Relaxed crystal structures

Nd2Ta2O7Cl2 (C2/m), relaxed in HSE06:
{"group": "C2/m", "cell": {"a": 15.451, "b": 3.917, "c": 6.887, "beta": 113.49}, "sites": [["Nd", "4i", 0.3084, 0, 0.3369], ["Ta", "4i", 0.0347, 0, 0.2987], ["O", "2a", 0, 0, 0], ["O", "4i", 0.0801, 0, 0.6522], ["O", "4i", 0.1739, 0, 0.4301], ["O", "4i", 0.4543, 0, 0.6627], ["Cl", "4i", 0.3205, 0, 0.9325]]}

LuTaO4 (C2/c), relaxed in HSE06:
{"group": "I2/a", "cell": {"a": 5.258, "b": 10.852, "c": 5.022, "beta": 95.53}, "sites": [["Lu", "4e", 0.25, 0.1178, 0], ["Ta", "4e", 0.25, 0.6483, 0], ["O", "8f", 0.9095, 0.4602, 0.2495], ["O", "8f", 0.0056, 0.7185, 0.2233]]}

Hf4Ta2O13 (Ima2), relaxed in HSE06:
{"group": "Ima2", "cell": {"a": 30.925, "b": 4.902, "c": 5.306}, "sites": [["Ta", "4a", 0, 0, 0.2], ["Hf", "8c", 0.0891, 0.981, 0.8184], ["Hf", "8c", 0.1702, 0.9888, 0.2419], ["Ta", "4b", 0.25, 0.9883, 0.8282], ["O", "4b", 0.25, 0.3461, 0.6716], ["O", "8c", 0.1855, 0.3636, 0.3824], ["O", "8c", 0.1109, 0.3187, 0.6436], ["O", "8c", 0.0296, 0.2751, 0.3904], ["O", "8c", 0.0479, 0.7287, 0.5995], ["O", "8c", 0.129, 0.798, 0.5146], ["O", "8c", 0.2121, 0.8043, 0.5423]]}

Hf4Ta2O13 (C2), relaxed in HSE06:
{"group": "I2", "cell": {"a": 4.891, "b": 5.309, "c": 31.041, "beta": 88.92}, "sites": [["Ta", "2a", 0, 0.2, 0], ["Ta", "2b", 0.5, 0.6997, 0], ["Hf", "4c", 0.9749, 0.8161, 0.0884], ["Hf", "4c", 0.507, 0.3191, 0.0887], ["Ta", "4c", 0.9694, 0.2357, 0.1682], ["Hf", "4c", 0.4999, 0.7314, 0.1719], ["Hf", "4c", 0.9869, 0.8176, 0.2485], ["O", "4c", 0.3663, 0.6754, 0.2424], ["O", "4c", 0.3173, 0.3738, 0.1799], ["O", "4c", 0.1339, 0.9051, 0.1816], ["O", "4c", 0.317, 0.6511, 0.1093], ["O", "4c", 0.157, 0.1518, 0.109], ["O", "4c", 0.2726, 0.3905, 0.0295], ["O", "4c", 0.2206, 0.8904, 0.0295], ["O", "4c", 0.7261, 0.5975, 0.0475], ["O", "4c", 0.7627, 0.0974, 0.0474], ["O", "4c", 0.7918, 0.5048, 0.1285], ["O", "4c", 0.6908, 0.0138, 0.1292], ["O", "4c", 0.8072, 0.5141, 0.2075], ["O", "4c", 0.6962, 0.0406, 0.2093]]}

Hf3Ta2O11 (P21/c), relaxed in HSE06:
{"group": "P2_1/n", "cell": {"a": 4.884, "b": 5.263, "c": 25.922, "beta": 89.12}, "sites": [["Ta", "4e", 0.9776, 0.8197, 0.0538], ["Hf", "4e", 0.5091, 0.3156, 0.0537], ["Ta", "4e", 0.9695, 0.2321, 0.1517], ["Hf", "4e", 0.4997, 0.7272, 0.1563], ["Hf", "4e", 0.9879, 0.8135, 0.2482], ["O", "4e", 0.3697, 0.6748, 0.2413], ["O", "4e", 0.3147, 0.3716, 0.1666], ["O", "4e", 0.1343, 0.9015, 0.169], ["O", "4e", 0.2864, 0.6467, 0.0816], ["O", "4e", 0.1594, 0.1423, 0.0822], ["O", "4e", 0.7211, 0.6249, 0.0125], ["O", "4e", 0.7876, 0.1157, 0.0077], ["O", "4e", 0.7803, 0.4983, 0.1047], ["O", "4e", 0.6977, 0.9967, 0.1024], ["O", "4e", 0.8064, 0.5115, 0.1994], ["O", "4e", 0.6932, 0.037, 0.1999]]}

Hf2Ta2O9 (P1), relaxed in HSE06:
{"group": "P1", "cell": {"a": 4.838, "b": 5.319, "c": 10.885, "alpha": 75.62, "beta": 81.01, "gamma": 90.22}, "sites": [["Ta", "1a", 0, 0.83, 0], ["Hf", "1a", 0.4995, 0.278, 0.0009], ["Ta", "1a", 0.8516, 0.0496, 0.271], ["Ta", "1a", 0.1487, 0.3235, 0.7305], ["Hf", "1a", 0.3854, 0.5744, 0.2502], ["Hf", "1a", 0.6121, 0.8239, 0.7508], ["Ta", "1a", 0.7385, 0.5412, 0.5017], ["Hf", "1a", 0.2614, 0.0373, 0.5002], ["O", "1a", 0.0889, 0.3859, 0.5201], ["O", "1a", 0.8747, 0.8997, 0.4829], ["O", "1a", 0.1573, 0.2184, 0.3112], ["O", "1a", 0.8361, 0.5299, 0.6897], ["O", "1a", 0.9837, 0.6875, 0.3096], ["O", "1a", 0.0135, -0.005, 0.6978], ["O", "1a", 0.2355, 0.5714, 0.078], ["O", "1a", 0.7591, 0.65, 0.9237], ["O", "1a", 0.1429, 0.0576, 0.1081], ["O", "1a", 0.8597, 0.1709, 0.8965], ["O", "1a", 0.6652, 0.325, 0.1598], ["O", "1a", 0.3286, 0.4877, 0.8445], ["O", "1a", 0.6689, 0.8713, 0.1258], ["O", "1a", 0.3346, 0.0019, 0.8756], ["O", "1a", 0.5968, 0.3207, 0.3917], ["O", "1a", 0.3996, 0.6815, 0.6124], ["O", "1a", 0.4965, 0.8193, 0.3695], ["O", "1a", 0.5034, 0.1961, 0.6305]]}

Hf2Ta2O9 (P-1), relaxed in r2SCAN:
{"group": "P-1", "cell": {"a": 4.857, "b": 5.279, "c": 11.057, "alpha": 74.8, "beta": 77.74, "gamma": 89.74}, "sites": [["Ta", "2i", 0.9153, 0.7475, 0.1341], ["Hf", "2i", 0.4487, 0.2418, 0.1348], ["Ta", "2i", 0.7986, 0.0174, 0.3815], ["Hf", "2i", 0.3184, 0.5215, 0.3822], ["O", "2i", 0.1416, 0.1504, 0.4037], ["O", "2i", 0.9191, 0.6551, 0.4099], ["O", "2i", 0.203, 0.5392, 0.1992], ["O", "2i", 0.0638, 0.0312, 0.2048], ["O", "2i", 0.7092, 0.6077, 0.0308], ["O", "2i", 0.7773, 0.1047, 0.0188], ["O", "2i", 0.6663, 0.3561, 0.2633], ["O", "2i", 0.5748, 0.863, 0.2539], ["O", "2i", 0.5595, 0.2324, 0.502]]}

Hf2Ta2O9 (P-1), relaxed in HSE06:
{"group": "P-1", "cell": {"a": 4.857, "b": 5.266, "c": 11.056, "alpha": 74.71, "beta": 77.06, "gamma": 90.69}, "sites": [["Ta", "2i", 0.9106, 0.7495, 0.1351], ["Hf", "2i", 0.447, 0.2463, 0.1354], ["Hf", "2i", 0.7947, 0.027, 0.3803], ["Ta", "2i", 0.3115, 0.5159, 0.3844], ["O", "2i", 0.1734, 0.1544, 0.4046], ["O", "2i", 0.9448, 0.6515, 0.4107], ["O", "2i", 0.1988, 0.5412, 0.2048], ["O", "2i", 0.0624, 0.0332, 0.2009], ["O", "2i", 0.7079, 0.6109, 0.0287], ["O", "2i", 0.7781, 0.107, 0.0211], ["O", "2i", 0.6615, 0.3829, 0.2604], ["O", "2i", 0.5635, 0.8559, 0.2575], ["O", "2i", 0.5575, 0.2647, 0.5017]]}

Hf2Ta2O9 (P2/c), relaxed in r2SCAN:
{"group": "P2/n", "cell": {"a": 21.607, "b": 4.859, "c": 5.269, "beta": 74.18}, "sites": [["Ta", "4g", 0.0672, 0.9803, 0.7482], ["Hf", "4g", 0.0679, 0.5155, 0.2457], ["Hf", "4g", 0.1901, 0.9895, 0.0241], ["Ta", "4g", 0.1919, 0.5095, 0.519], ["O", "4g", 0.202, 0.3766, 0.1595], ["O", "4g", 0.2052, 0.1552, 0.6456], ["O", "4g", 0.1018, 0.3075, 0.5418], ["O", "4g", 0.1003, 0.167, 0.0319], ["O", "4g", 0.0139, 0.7238, 0.611], ["O", "4g", 0.0108, 0.7882, 0.1072], ["O", "4g", 0.1298, 0.7979, 0.3815], ["O", "4g", 0.129, 0.696, 0.8549], ["O", "2e", 0.25, 0.8058, 0.25], ["O", "2f", 0.25, 0.6873, 0.75]]}

Hf2Ta2O9 (P21/c), relaxed in r2SCAN:
{"group": "P2_1/n", "cell": {"a": 21.719, "b": 4.852, "c": 5.271, "beta": 74.47}, "sites": [["Ta", "4e", 0.8166, 0.7164, 0.7475], ["Hf", "4e", 0.8173, 0.2519, 0.2465], ["Ta", "4e", 0.9383, 0.7294, 0.0216], ["Hf", "4e", 0.9415, 0.2527, 0.52], ["O", "4e", 0.947, 0.0837, 0.1542], ["O", "4e", 0.957, 0.8752, 0.6622], ["O", "4e", 0.8494, 0.0437, 0.5518], ["O", "4e", 0.8507, 0.9041, 0.029], ["O", "4e", 0.7618, 0.4575, 0.6126], ["O", "4e", 0.7634, 0.5216, 0.0976], ["O", "4e", 0.8785, 0.5435, 0.3703], ["O", "4e", 0.8797, 0.4459, 0.8624], ["O", "4e", -0.0013, 0.5601, 0.2332]]}

Hf3Ta2O11 (Pnna), relaxed in HSE06:
{"group": "Pnna", "cell": {"a": 5.688, "b": 28.13, "c": 4.894}, "sites": [["Hf", "4d", 0.1891, 0.25, 0.25], ["Hf", "8e", 0.5425, 0.1571, 0.2473], ["Ta", "8e", 0.1959, 0.062, 0.2463], ["O", "8e", 0.9729, 0.2179, 0.9741], ["O", "8e", 0.766, 0.1896, 0.5161], ["O", "8e", 0.7361, 0.1277, 0.9395], ["O", "8e", 1.0016, 0.0926, 0.5361], ["O", "8e", 0.9464, 0.0477, 1.0283], ["O", "4c", 0.25, 0, 0.3964]]}

Hf3Ta2O11 (P21/c), relaxed in HSE06:
{"group": "P2_1/c", "cell": {"a": 27.66, "b": 5.046, "c": 5.385, "beta": 89.88}, "sites": [["Hf", "4e", 0.0503, 0.0354, 0.1641], ["Hf", "4e", 0.1342, 0.9686, 0.6888], ["Ta", "4e", 0.2335, 0.0066, 0.0437], ["Ta", "4e", 0.3586, 0.0056, 0.8776], ["Hf", "4e", 0.4577, 0.9718, 0.232], ["O", "4e", 0.0116, 0.3116, 0.3537], ["O", "4e", 0.082, 0.7471, 0.395], ["O", "4e", 0.1015, 0.238, 0.4437], ["O", "4e", 0.1666, 0.6573, 0.5242], ["O", "4e", 0.2011, 0.3135, 0.2145], ["O", "4e", 0.2467, 0.8015, 0.3146], ["O", "4e", 0.2961, 0.1453, 0.9606], ["O", "4e", 0.3452, 0.8016, 0.6065], ["O", "4e", 0.391, 0.3131, 0.7066], ["O", "4e", 0.4254, 0.6596, 0.3977], ["O", "4e", 0.4897, 0.245, 0.4715]]}
